Relaxed surfaces of Sr4Sb2O (I4/mmm)

Miller indices refer to the conventional cell with roughly a = 4.9 Å, c = 17.4 Å. A slab's termination, or an adsorbate's site, needn't be the most stable one. Unless it was free, the lattice is the bulk crystal's, which may come from another functional.

A (001) slab (2 O, 4 Sb and 8 Sr atoms), relaxed in r2SCAN+rVV10:
14
Lattice="4.957 0 0 0 4.957 0 0 0 29.7872" pbc="T T F"
Sr 0 0 7.773
Sb 2.478 2.478 8.154
O 0 0 10.373
Sr 2.478 0 10.518
Sr 0 2.478 10.518
Sb 2.478 2.478 12.948
Sr 0 0 13.517
Sr 2.478 2.478 16.27
Sb 0 0 16.839
Sr 2.478 0 19.269
Sr 0 2.478 19.269
O 2.478 2.478 19.415
Sb 0 0 21.634
Sr 2.478 2.478 22.014
